Relaxed structures from a DFT study of these cases, among others:
- an antiparallel bilayer of WSi2N4 in AbBcBbA BaAcAaB stacking; sites lettered from the bottom, anions in capitals
- an antiparallel bilayer of WSi2N4 in AbBcBbA CbBaBbC stacking; sites lettered from the bottom, anions in capitals
- an antiparallel bilayer of WSi2N4 midway between AbBcBbA BaAcAaB and AbBcBbA CbBaBbC stacking; sites lettered from the bottom, anions in capitals
- an antiparallel bilayer of WSi2N4 in AbBcBbA AcCbCcA stacking; sites lettered from the bottom, anions in capitals
- an antiparallel bilayer of WSi2N4 sliding from AbBcBbA BaAcAaB to AbBcBbA CbBaBbC stacking; sites lettered from the bottom, anions in capitals
- an antiparallel bilayer of WSi2N4 with its upper layer shifted 1/6 of the cell's long diagonal from AbBcBbA AcCbCcA stacking; sites lettered from the bottom, anions in capitals
- an antiparallel bilayer of WSi2N4 with its upper layer shifted 5/12 of the cell's long diagonal from AbBcBbA AcCbCcA stacking; sites lettered from the bottom, anions in capitals
- an antiparallel bilayer of WSi2N4 with its upper layer shifted 7/12 of the cell's long diagonal from AbBcBbA AcCbCcA stacking; sites lettered from the bottom, anions in capitals

They can include metastable forms, forms that only their symmetry keeps from distorting, and reference structures, such as a clean host or a free molecule. Many lattices were held, and may come from another functional.

A free-standing sheet (8 N, 4 Si and 2 W atoms), relaxed in r2SCAN+rVV10:
14
Lattice="2.5073 -1.4476 0 2.5073 1.4476 0 0 0 32" pbc="T T F"
N 0 0 7.3
Si 1.672 0 7.791
N 1.672 0 9.526
W 3.343 0 10.781
N 1.672 0 12.037
Si 1.672 0 13.77
N 0 0 14.261
N 0 0 17.739
Si 3.343 0 18.23
N 3.343 0 19.963
W 1.672 0 21.219
N 3.343 0 22.474
Si 3.343 0 24.209
N 0 0 24.7

A free-standing sheet (8 N, 4 Si and 2 W atoms), relaxed in r2SCAN+rVV10 with the layers' lateral shift held:
14
Lattice="2.5073 -1.4476 0 2.5073 1.4476 0 0 0 32" pbc="T T F"
N 0.01 0 7.428
Si 1.682 0 7.92
N 1.676 0 9.654
W 3.346 0 10.909
N 1.672 0 12.165
Si 1.658 0 13.899
N 5 0 14.388
N 0.85 0 17.612
Si 4.192 0 18.101
N 4.179 0 19.835
W 2.505 0 21.091
N 4.174 0 22.346
Si 4.169 0 24.08
N 0.826 0 24.572

A free-standing sheet (8 N, 4 Si and 2 W atoms), relaxed in r2SCAN+rVV10:
14
Lattice="2.5073 -1.4476 0 2.5073 1.4476 0 0 0 32" pbc="T T F"
N 0 0 7.594
Si 1.672 0 8.085
N 1.672 0 9.819
W 3.343 0 11.075
N 1.672 0 12.33
Si 1.672 0 14.064
N 0 0 14.551
N 1.672 0 17.449
Si 0 0 17.936
N 0 0 19.67
W 3.343 0 20.925
N 0 0 22.181
Si 0 0 23.915
N 1.672 0 24.406

A free-standing sheet (8 N, 4 Si and 2 W atoms), relaxed in r2SCAN+rVV10 with the layers' lateral shift held:
14
Lattice="2.5073 -1.4476 0 2.5073 1.4476 0 0 0 32" pbc="T T F"
N 5.007 0 7.555
Si 1.664 0 8.047
N 1.668 0 9.781
W 3.341 0 11.036
N 1.671 0 12.292
Si 1.682 0 14.026
N 0.011 0 14.514
N 2.078 0 17.486
Si 0.408 0 17.974
N 0.418 0 19.708
W 3.763 0 20.964
N 0.421 0 22.219
Si 0.426 0 23.953
N 2.097 0 24.445

A free-standing sheet (8 N, 4 Si and 2 W atoms), relaxed in r2SCAN+rVV10 with the layers' lateral shift held:
14
Lattice="2.5073 -1.4476 0 2.5073 1.4476 0 0 0 32" pbc="T T F"
N 5.01 0 7.499
Si 1.667 0 7.99
N 1.669 0 9.724
W 3.342 0 10.98
N 1.671 0 12.235
Si 1.678 0 13.969
N 0.007 0 14.458
N 2.5 0 17.542
Si 0.829 0 18.031
N 0.836 0 19.765
W 4.18 0 21.02
N 0.838 0 22.276
Si 0.841 0 24.01
N 2.512 0 24.501

A free-standing sheet (8 N, 4 Si and 2 W atoms), relaxed in r2SCAN+rVV10 with the layers' lateral shift held:
14
Lattice="2.5073 -1.4476 0 2.5073 1.4476 0 0 0 32" pbc="T T F"
N 5.014 0 7.474
Si 1.671 0 7.966
N 1.671 0 9.7
W 3.343 0 10.955
N 1.671 0 12.211
Si 1.673 0 13.944
N 0.001 0 14.435
N 2.924 0 17.565
Si 1.252 0 18.056
N 1.254 0 19.789
W 4.597 0 21.045
N 1.254 0 22.3
Si 1.254 0 24.034
N 2.926 0 24.526

A free-standing sheet (8 N, 4 Si and 2 W atoms), relaxed in r2SCAN+rVV10:
14
Lattice="2.5073 -1.4476 0 2.5073 1.4476 0 0 0 32" pbc="T T F"
N 0 0 7.476
Si 1.672 0 7.968
N 1.672 0 9.702
W 3.343 0 10.958
N 1.672 0 12.213
Si 1.672 0 13.947
N 0 0 14.438
N 3.343 0 17.562
Si 1.672 0 18.053
N 1.672 0 19.787
W 0 0 21.042
N 1.672 0 22.298
Si 1.672 0 24.032
N 3.343 0 24.524

A free-standing sheet (8 N, 4 Si and 2 W atoms), relaxed in r2SCAN+rVV10 with the layers' lateral shift held:
14
Lattice="2.5073 -1.4476 0 2.5073 1.4476 0 0 0 32" pbc="T T F"
N 5.009 0 7.398
Si 1.666 0 7.89
N 1.669 0 9.624
W 3.342 0 10.88
N 1.672 0 12.135
Si 1.678 0 13.869
N 0.008 0 14.359
N 4.171 0 17.641
Si 2.5 0 18.131
N 2.507 0 19.865
W 0.837 0 21.12
N 2.51 0 22.376
Si 2.513 0 24.11
N 4.184 0 24.602

A free-standing sheet (8 N, 4 Si and 2 W atoms), relaxed in rev-vdW-DF2:
14
Lattice="2.5192 -1.4544 0 2.5192 1.4544 0 0 0 32" pbc="T T F"
N 0 0 7.272
Si 1.679 0 7.77
N 1.679 0 9.514
W 3.359 0 10.77
N 1.679 0 12.026
Si 1.679 0 13.771
N 0 0 14.268
N 0 0 17.732
Si 3.359 0 18.229
N 3.359 0 19.974
W 1.679 0 21.23
N 3.359 0 22.486
Si 3.359 0 24.23
N 0 0 24.728

A free-standing sheet (8 N, 4 Si and 2 W atoms), relaxed in rev-vdW-DF2 with the layers' lateral shift held:
14
Lattice="2.5192 -1.4544 0 2.5192 1.4544 0 0 0 32" pbc="T T F"
N 0.01 0 7.391
Si 1.689 0 7.889
N 1.684 0 9.634
W 3.362 0 10.89
N 1.68 0 12.146
Si 1.667 0 13.89
N 5.024 0 14.387
N 0.854 0 17.613
Si 4.212 0 18.11
N 4.198 0 19.854
W 2.517 0 21.11
N 4.194 0 22.366
Si 4.189 0 24.111
N 0.83 0 24.609

A free-standing sheet (8 N, 4 Si and 2 W atoms), relaxed in rev-vdW-DF2:
14
Lattice="2.5192 -1.4544 0 2.5192 1.4544 0 0 0 32" pbc="T T F"
N 0 0 7.56
Si 1.679 0 8.058
N 1.679 0 9.803
W 3.359 0 11.058
N 1.679 0 12.314
Si 1.679 0 14.059
N 0 0 14.554
N 1.679 0 17.446
Si 0 0 17.941
N 0 0 19.686
W 3.359 0 20.942
N 0 0 22.197
Si 0 0 23.942
N 1.679 0 24.44

A free-standing sheet (8 N, 4 Si and 2 W atoms), relaxed in rev-vdW-DF2 with the layers' lateral shift held:
14
Lattice="2.5192 -1.4544 0 2.5192 1.4544 0 0 0 32" pbc="T T F"
N 5.03 0 7.52
Si 1.672 0 8.018
N 1.676 0 9.763
W 3.357 0 11.019
N 1.679 0 12.274
Si 1.69 0 14.019
N 0.011 0 14.515
N 2.088 0 17.485
Si 0.409 0 17.981
N 0.42 0 19.726
W 3.781 0 20.981
N 0.423 0 22.237
Si 0.428 0 23.982
N 2.107 0 24.48

A free-standing sheet (8 N, 4 Si and 2 W atoms), relaxed in rev-vdW-DF2 with the layers' lateral shift held:
14
Lattice="2.5192 -1.4544 0 2.5192 1.4544 0 0 0 32" pbc="T T F"
N 5.033 0 7.459
Si 1.674 0 7.957
N 1.677 0 9.702
W 3.357 0 10.958
N 1.679 0 12.214
Si 1.687 0 13.958
N 0.007 0 14.455
N 2.512 0 17.545
Si 0.833 0 18.042
N 0.84 0 19.786
W 4.2 0 21.042
N 0.842 0 22.298
Si 0.845 0 24.043
N 2.524 0 24.541

A free-standing sheet (8 N, 4 Si and 2 W atoms), relaxed in rev-vdW-DF2 with the layers' lateral shift held:
14
Lattice="2.5192 -1.4544 0 2.5192 1.4544 0 0 0 32" pbc="T T F"
N 5.038 0 7.437
Si 1.679 0 7.935
N 1.679 0 9.679
W 3.359 0 10.935
N 1.679 0 12.191
Si 1.681 0 13.936
N 0.001 0 14.434
N 2.938 0 17.566
Si 1.258 0 18.064
N 1.26 0 19.809
W 4.619 0 21.065
N 1.26 0 22.321
Si 1.26 0 24.065
N 2.94 0 24.563

A free-standing sheet (8 N, 4 Si and 2 W atoms), relaxed in rev-vdW-DF2:
14
Lattice="2.5192 -1.4544 0 2.5192 1.4544 0 0 0 32" pbc="T T F"
N 0 0 7.441
Si 1.679 0 7.939
N 1.679 0 9.683
W 3.359 0 10.939
N 1.679 0 12.195
Si 1.679 0 13.939
N 0 0 14.438
N 3.359 0 17.562
Si 1.679 0 18.061
N 1.679 0 19.805
W 0 0 21.061
N 1.679 0 22.317
Si 1.679 0 24.061
N 3.359 0 24.559

A free-standing sheet (8 N, 4 Si and 2 W atoms), relaxed in rev-vdW-DF2 with the layers' lateral shift held:
14
Lattice="2.5192 -1.4544 0 2.5192 1.4544 0 0 0 32" pbc="T T F"
N 5.033 0 7.361
Si 1.674 0 7.859
N 1.677 0 9.604
W 3.358 0 10.86
N 1.68 0 12.116
Si 1.686 0 13.86
N 0.008 0 14.358
N 4.191 0 17.642
Si 2.513 0 18.14
N 2.519 0 19.884
W 0.841 0 21.14
N 2.521 0 22.396
Si 2.524 0 24.141
N 4.204 0 24.639

A free-standing sheet (8 N, 4 Si and 2 W atoms), relaxed in optB86b-vdW:
14
Lattice="2.5187 -1.4542 0 2.5187 1.4542 0 0 0 32" pbc="T T F"
N 0 0 7.271
Si 1.679 0 7.772
N 1.679 0 9.517
W 3.358 0 10.773
N 1.679 0 12.029
Si 1.679 0 13.774
N 0 0 14.274
N 0 0 17.726
Si 3.358 0 18.226
N 3.358 0 19.971
W 1.679 0 21.227
N 3.358 0 22.483
Si 3.358 0 24.228
N 0 0 24.729

A free-standing sheet (8 N, 4 Si and 2 W atoms), relaxed in optB86b-vdW with the layers' lateral shift held:
14
Lattice="2.5187 -1.4542 0 2.5187 1.4542 0 0 0 32" pbc="T T F"
N 0.01 0 7.39
Si 1.689 0 7.89
N 1.684 0 9.635
W 3.361 0 10.891
N 1.679 0 12.148
Si 1.666 0 13.892
N 5.023 0 14.392
N 0.854 0 17.608
Si 4.211 0 18.108
N 4.198 0 19.852
W 2.516 0 21.109
N 4.193 0 22.365
Si 4.188 0 24.11
N 0.829 0 24.61

A free-standing sheet (8 N, 4 Si and 2 W atoms), relaxed in optB86b-vdW:
14
Lattice="2.5187 -1.4542 0 2.5187 1.4542 0 0 0 32" pbc="T T F"
N 0 0 7.558
Si 1.679 0 8.058
N 1.679 0 9.803
W 3.358 0 11.059
N 1.679 0 12.315
Si 1.679 0 14.06
N 0 0 14.558
N 1.679 0 17.442
Si 0 0 17.94
N 0 0 19.685
W 3.358 0 20.941
N 0 0 22.197
Si 0 0 23.942
N 1.679 0 24.442

A free-standing sheet (8 N, 4 Si and 2 W atoms), relaxed in optB86b-vdW with the layers' lateral shift held:
14
Lattice="2.5187 -1.4542 0 2.5187 1.4542 0 0 0 32" pbc="T T F"
N 5.03 0 7.517
Si 1.671 0 8.018
N 1.676 0 9.763
W 3.356 0 11.019
N 1.679 0 12.275
Si 1.69 0 14.02
N 0.011 0 14.518
N 2.088 0 17.482
Si 0.409 0 17.98
N 0.42 0 19.725
W 3.78 0 20.981
N 0.423 0 22.237
Si 0.428 0 23.982
N 2.107 0 24.483

A free-standing sheet (8 N, 4 Si and 2 W atoms), relaxed in optB86b-vdW with the layers' lateral shift held:
14
Lattice="2.5187 -1.4542 0 2.5187 1.4542 0 0 0 32" pbc="T T F"
N 5.032 0 7.457
Si 1.674 0 7.958
N 1.677 0 9.703
W 3.357 0 10.959
N 1.679 0 12.215
Si 1.686 0 13.96
N 0.007 0 14.46
N 2.511 0 17.54
Si 0.832 0 18.04
N 0.84 0 19.785
W 4.199 0 21.041
N 0.842 0 22.297
Si 0.845 0 24.042
N 2.524 0 24.543

A free-standing sheet (8 N, 4 Si and 2 W atoms), relaxed in optB86b-vdW with the layers' lateral shift held:
14
Lattice="2.5187 -1.4542 0 2.5187 1.4542 0 0 0 32" pbc="T T F"
N 5.037 0 7.435
Si 1.678 0 7.935
N 1.679 0 9.68
W 3.358 0 10.937
N 1.679 0 12.193
Si 1.681 0 13.938
N 0.001 0 14.438
N 2.938 0 17.562
Si 1.258 0 18.062
N 1.26 0 19.807
W 4.618 0 21.063
N 1.26 0 22.32
Si 1.26 0 24.065
N 2.939 0 24.565

A free-standing sheet (8 N, 4 Si and 2 W atoms), relaxed in optB86b-vdW:
14
Lattice="2.5187 -1.4542 0 2.5187 1.4542 0 0 0 32" pbc="T T F"
N 0 0 7.439
Si 1.679 0 7.939
N 1.679 0 9.684
W 3.358 0 10.94
N 1.679 0 12.197
Si 1.679 0 13.941
N 0 0 14.442
N 3.358 0 17.558
Si 1.679 0 18.059
N 1.679 0 19.803
W 0 0 21.06
N 1.679 0 22.316
Si 1.679 0 24.061
N 3.358 0 24.561

A free-standing sheet (8 N, 4 Si and 2 W atoms), relaxed in optB86b-vdW with the layers' lateral shift held:
14
Lattice="2.5187 -1.4542 0 2.5187 1.4542 0 0 0 32" pbc="T T F"
N 5.032 0 7.36
Si 1.674 0 7.861
N 1.677 0 9.606
W 3.357 0 10.862
N 1.679 0 12.118
Si 1.686 0 13.863
N 0.008 0 14.363
N 4.19 0 17.637
Si 2.512 0 18.137
N 2.519 0 19.882
W 0.841 0 21.138
N 2.521 0 22.394
Si 2.524 0 24.139
N 4.204 0 24.64

A free-standing sheet (8 N, 4 Si and 2 W atoms), relaxed in LDA:
14
Lattice="2.4984 -1.4425 0 2.4984 1.4425 0 0 0 32" pbc="T T F"
N 0 0 7.268
Si 1.666 0 7.759
N 1.666 0 9.491
W 3.331 0 10.733
N 1.666 0 11.975
Si 1.666 0 13.707
N 0 0 14.198
N 0 0 17.802
Si 3.331 0 18.293
N 3.331 0 20.025
W 1.666 0 21.267
N 3.331 0 22.509
Si 3.331 0 24.241
N 0 0 24.732

A free-standing sheet (8 N, 4 Si and 2 W atoms), relaxed in LDA with the layers' lateral shift held:
14
Lattice="2.4984 -1.4425 0 2.4984 1.4425 0 0 0 32" pbc="T T F"
N 0.007 0 7.426
Si 1.673 0 7.918
N 1.669 0 9.65
W 3.333 0 10.892
N 1.666 0 12.134
Si 1.656 0 13.866
N 4.986 0 14.356
N 0.844 0 17.644
Si 4.174 0 18.134
N 4.164 0 19.866
W 2.496 0 21.108
N 4.161 0 22.35
Si 4.157 0 24.082
N 0.825 0 24.574

A free-standing sheet (8 N, 4 Si and 2 W atoms), relaxed in LDA:
14
Lattice="2.4984 -1.4425 0 2.4984 1.4425 0 0 0 32" pbc="T T F"
N 0 0 7.648
Si 1.666 0 8.139
N 1.666 0 9.871
W 3.331 0 11.113
N 1.666 0 12.355
Si 1.666 0 14.088
N 0 0 14.575
N 1.666 0 17.425
Si 0 0 17.912
N 0 0 19.645
W 3.331 0 20.887
N 0 0 22.129
Si 0 0 23.861
N 1.666 0 24.352

A free-standing sheet (8 N, 4 Si and 2 W atoms), relaxed in LDA with the layers' lateral shift held:
14
Lattice="2.4984 -1.4425 0 2.4984 1.4425 0 0 0 32" pbc="T T F"
N 4.989 0 7.598
Si 1.658 0 8.089
N 1.662 0 9.821
W 3.329 0 11.063
N 1.665 0 12.305
Si 1.676 0 14.037
N 0.011 0 14.525
N 2.071 0 17.475
Si 0.406 0 17.963
N 0.417 0 19.695
W 3.75 0 20.937
N 0.42 0 22.179
Si 0.424 0 23.911
N 2.09 0 24.402

A free-standing sheet (8 N, 4 Si and 2 W atoms), relaxed in LDA with the layers' lateral shift held:
14
Lattice="2.4984 -1.4425 0 2.4984 1.4425 0 0 0 32" pbc="T T F"
N 4.992 0 7.513
Si 1.661 0 8.004
N 1.663 0 9.736
W 3.33 0 10.978
N 1.665 0 12.22
Si 1.673 0 13.952
N 0.007 0 14.442
N 2.491 0 17.558
Si 0.826 0 18.048
N 0.833 0 19.78
W 4.166 0 21.022
N 0.835 0 22.264
Si 0.838 0 23.996
N 2.504 0 24.487

A free-standing sheet (8 N, 4 Si and 2 W atoms), relaxed in LDA with the layers' lateral shift held:
14
Lattice="2.4984 -1.4425 0 2.4984 1.4425 0 0 0 32" pbc="T T F"
N 4.996 0 7.475
Si 1.665 0 7.966
N 1.665 0 9.698
W 3.331 0 10.94
N 1.665 0 12.182
Si 1.667 0 13.914
N 0.002 0 14.405
N 2.913 0 17.595
Si 1.248 0 18.086
N 1.249 0 19.818
W 4.581 0 21.06
N 1.25 0 22.302
Si 1.25 0 24.034
N 2.916 0 24.525

A free-standing sheet (8 N, 4 Si and 2 W atoms), relaxed in LDA:
14
Lattice="2.4984 -1.4425 0 2.4984 1.4425 0 0 0 32" pbc="T T F"
N 0 0 7.477
Si 1.666 0 7.968
N 1.666 0 9.7
W 3.331 0 10.942
N 1.666 0 12.184
Si 1.666 0 13.916
N 0 0 14.407
N 3.331 0 17.593
Si 1.666 0 18.084
N 1.666 0 19.816
W 0 0 21.058
N 1.666 0 22.3
Si 1.666 0 24.032
N 3.331 0 24.523

A free-standing sheet (8 N, 4 Si and 2 W atoms), relaxed in LDA with the layers' lateral shift held:
14
Lattice="2.4984 -1.4425 0 2.4984 1.4425 0 0 0 32" pbc="T T F"
N 4.994 0 7.381
Si 1.662 0 7.872
N 1.664 0 9.604
W 3.33 0 10.846
N 1.666 0 12.088
Si 1.669 0 13.82
N 0.005 0 14.311
N 4.159 0 17.689
Si 2.495 0 18.18
N 2.498 0 19.912
W 0.834 0 21.154
N 2.5 0 22.396
Si 2.502 0 24.128
N 4.167 0 24.619

A free-standing sheet (8 N, 4 Si and 2 W atoms), relaxed in r2SCAN+rVV10 with the layers' lateral shift held:
14
Lattice="2.5073 -1.4476 0 2.5073 1.4476 0 0 0 32" pbc="T T F"
N 2.504 1.439 7.464
Si 1.668 -0.008 7.956
N 1.67 -0.004 9.69
W 3.342 -0.002 10.945
N 1.671 0 12.201
Si 1.677 0.011 13.934
N 2.513 -1.435 14.424
N 2.502 0.35 17.576
Si 0.831 0.351 18.066
N 0.836 0.362 19.799
W 4.18 0.364 21.055
N 0.838 0.366 22.31
Si 0.839 0.37 24.044
N 2.511 0.37 24.536
